Relaxed surfaces of Dy3CoGe3 (C2/m)

Miller indices refer to the conventional cell with roughly a = 10.7 Å, b = 4.2 Å, c = 13.8 Å, beta = 110.7°. A slab's termination, or an adsorbate's site, needn't be the most stable one. Unless it was free, the lattice is the bulk crystal's, which may come from another functional.

A (023) slab (12 Co, 36 Dy and 36 Ge atoms, net moment 3 μB), relaxed in r2SCAN:
84
Lattice="10.5583 0 0 0.4492 14.3465 0 0 0 27.9017" pbc="T T F"
Ge 9.918 5.274 7.904
Dy 6.98 5.407 7.886
Ge 6.176 2.719 8.743
Co 0.416 7.296 8.728
Dy 3.916 7.284 8.744
Dy 9.128 2.687 8.819
Ge 6.859 8.099 8.919
Ge 9.426 9.062 9.422
Dy 1.499 4.498 9.603
Ge 4.657 4.642 9.581
Ge 10.202 14.269 9.747
Dy 6.759 0.062 9.822
Co 5.223 9.659 9.837
Dy 1.792 9.759 9.884
Ge 0.893 1.736 10.423
Dy 9.012 6.262 10.559
Co 5.912 6.613 10.593
Dy 3.877 1.912 10.662
Ge 6.438 11.638 10.653
Ge 1.598 7.075 10.839
Dy 9.418 11.697 10.805
Ge 4.133 8.198 11.409
Ge 4.812 13.458 11.411
Dy 6.804 3.566 11.497
Ge 9.893 3.676 11.568
Co 10.412 8.66 11.61
Dy 1.87 13.443 11.637
Dy 7.288 8.982 11.798
Dy 3.775 5.342 12.319
Ge 6.236 0.891 12.542
Dy 9.127 0.915 12.515
Co 0.632 5.667 12.47
Ge 1.14 10.648 12.523
Dy 4.245 10.812 12.618
Ge 6.869 6.163 12.771
Dy 1.501 2.607 13.314
Ge 9.431 7.258 13.313
Ge 4.592 2.788 13.424
Co 5.129 7.745 13.493
Dy 7.145 12.515 13.524
Ge 10.039 12.53 13.534
Dy 1.965 8.069 13.665
Dy 9.042 4.416 14.237
Co 5.879 4.74 14.409
Ge 1.417 14.301 14.367
Dy 4.312 14.316 14.378
Ge 6.415 9.697 14.478
Ge 1.577 5.228 14.589
Dy 9.506 9.878 14.588
Ge 4.138 6.322 15.13
Dy 6.763 1.673 15.284
Ge 9.867 1.837 15.378
Co 10.376 6.818 15.431
Dy 1.88 11.57 15.387
Ge 4.772 11.594 15.36
Dy 7.233 7.143 15.583
Dy 3.719 3.503 16.103
Co 0.595 3.825 16.292
Ge 1.115 8.809 16.334
Dy 9.587 13.388 16.265
Dy 4.203 8.919 16.405
Ge 6.875 4.288 16.493
Ge 6.644 13.374 16.49
Dy 1.59 0.788 17.097
Ge 9.41 5.41 17.062
Ge 4.57 0.847 17.248
Dy 7.13 10.573 17.239
Co 5.096 5.873 17.309
Dy 1.996 6.224 17.342
Ge 10.115 10.749 17.479
Dy 9.215 2.726 18.018
Co 5.785 2.826 18.065
Dy 4.248 12.423 18.08
Ge 1.255 12.563 18.155
Ge 6.351 7.844 18.32
Dy 9.509 7.987 18.299
Ge 1.581 3.424 18.48
Ge 4.148 4.386 18.982
Dy 1.879 9.799 19.083
Dy 7.091 5.201 19.158
Co 10.592 5.189 19.174
Ge 4.832 9.766 19.158
Dy 4.028 7.078 20.016
Ge 1.09 7.211 19.998

A (001) slab (4 Co, 12 Dy and 12 Ge atoms), relaxed in r2SCAN:
28
Lattice="4.2192 0 0 0 10.5583 0 0 0 26.2237" pbc="T T F"
Ge 0 0.304 7.624
Ge 2.11 5.583 7.624
Dy 0 3.513 7.693
Dy 2.11 8.792 7.693
Dy 2.11 1.061 9.596
Dy 0 6.34 9.596
Ge 2.11 4.132 9.771
Ge 0 9.411 9.771
Dy 0 3.291 11.62
Dy 2.11 8.57 11.62
Co 0 0.196 11.942
Co 2.11 5.476 11.942
Ge 2.11 1.125 12.491
Ge 0 6.404 12.491
Ge 2.11 3.705 13.733
Ge 0 8.984 13.733
Co 0 4.634 14.282
Co 2.11 9.913 14.282
Dy 0 1.539 14.603
Dy 2.11 6.818 14.603
Ge 2.11 0.698 16.453
Ge 0 5.977 16.453
Dy 2.11 3.769 16.627
Dy 0 9.048 16.627
Dy 0 1.317 18.531
Dy 2.11 6.596 18.531
Ge 0 4.526 18.6
Ge 2.11 9.805 18.6

A (11-3) slab (16 Co, 48 Dy and 48 Ge atoms), relaxed in r2SCAN:
112
Lattice="11.3701 0 0 -3.497 16.2788 0 0 0 27.7255" pbc="T T F"
Ge -0.825 13.738 7.833
Ge 4.86 13.738 7.833
Dy 1.924 15.031 8.113
Dy 7.609 15.031 8.113
Ge 4.001 1.344 8.276
Ge 9.686 1.344 8.276
Dy 3.814 4.34 8.728
Dy 9.499 4.34 8.728
Ge 2.472 7.079 8.804
Ge 8.157 7.079 8.804
Dy 1.222 2.026 9
Dy 6.907 2.026 9
Co -0.678 15.647 9.245
Co 5.007 15.647 9.245
Ge 0.985 5.025 9.298
Ge 6.67 5.025 9.298
Dy 2.279 9.992 9.396
Dy 7.964 9.992 9.396
Co 0.597 12.731 9.428
Co 6.282 12.731 9.428
Dy -0.418 7.648 9.705
Dy 5.267 7.648 9.705
Ge -0.509 10.656 10.073
Ge 5.176 10.656 10.073
Dy -2.057 13.18 10.507
Dy 3.628 13.18 10.507
Ge 0.884 14.584 10.833
Ge 6.569 14.584 10.833
Ge -2.413 16.096 10.815
Ge 3.273 16.096 10.815
Dy 3.999 1.27 11.21
Dy 9.684 1.27 11.21
Ge 2.392 3.696 11.279
Ge 8.077 3.696 11.279
Dy 2.314 6.712 11.759
Dy 7.999 6.712 11.759
Dy -0.385 4.531 12.039
Dy 5.3 4.531 12.039
Ge 1.07 9.396 11.97
Ge 6.755 9.396 11.97
Co 1.21 1.692 12.261
Co 6.895 1.692 12.261
Co -0.829 15.09 12.374
Co 4.856 15.09 12.374
Dy 0.789 12.221 12.537
Dy 6.474 12.221 12.537
Ge -0.676 7.378 12.586
Ge 5.009 7.378 12.586
Dy -1.909 10.065 12.812
Dy 3.776 10.065 12.812
Ge -2.001 13.087 13.374
Ge 3.684 13.087 13.374
Dy 2.142 15.552 13.542
Dy 7.827 15.552 13.542
Ge 2.815 0.653 13.875
Ge 8.5 0.653 13.875
Ge -0.473 2.248 13.851
Ge 5.212 2.248 13.851
Dy 2.388 3.628 14.183
Dy 8.073 3.628 14.183
Ge 0.846 6.094 14.351
Ge 6.531 6.094 14.351
Dy 0.754 9.115 14.913
Dy 6.439 9.115 14.913
Ge -0.479 11.802 15.14
Ge 5.206 11.802 15.14
Dy 3.741 6.959 15.188
Dy 9.426 6.959 15.188
Co -0.326 4.091 15.351
Co 5.359 4.091 15.351
Co 1.132 1.21 15.464
Co 6.817 1.21 15.464
Dy -0.77 14.65 15.687
Dy 4.915 14.65 15.687
Ge 3.46 9.784 15.755
Ge 9.145 9.784 15.755
Dy 2.216 12.468 15.966
Dy 7.901 12.468 15.966
Ge 2.138 15.484 16.446
Ge 7.823 15.484 16.446
Dy 4.028 1.632 16.515
Dy 9.713 1.632 16.515
Ge 1.257 3.084 16.91
Ge 6.942 3.084 16.91
Ge 3.646 4.597 16.892
Ge 9.331 4.597 16.892
Dy 0.902 6.001 17.219
Dy 6.587 6.001 17.219
Ge -0.647 8.524 17.653
Ge 5.039 8.524 17.653
Dy -0.737 11.532 18.021
Dy 4.948 11.532 18.021
Co 3.933 6.449 18.298
Co 9.618 6.449 18.298
Dy 2.251 9.188 18.329
Dy 7.936 9.188 18.329
Ge -2.14 14.155 18.427
Ge 3.545 14.155 18.427
Co -0.477 3.534 18.481
Co 5.208 3.534 18.481
Dy 1.12 0.875 18.725
Dy 6.805 0.875 18.725
Ge 2.058 12.101 18.922
Ge 7.743 12.101 18.922
Dy 0.716 14.84 18.997
Dy 6.401 14.84 18.997
Ge 4.026 1.557 19.45
Ge 9.711 1.557 19.45
Dy 2.606 4.149 19.612
Dy 8.291 4.149 19.612
Ge -0.33 5.442 19.892
Ge 5.355 5.442 19.892
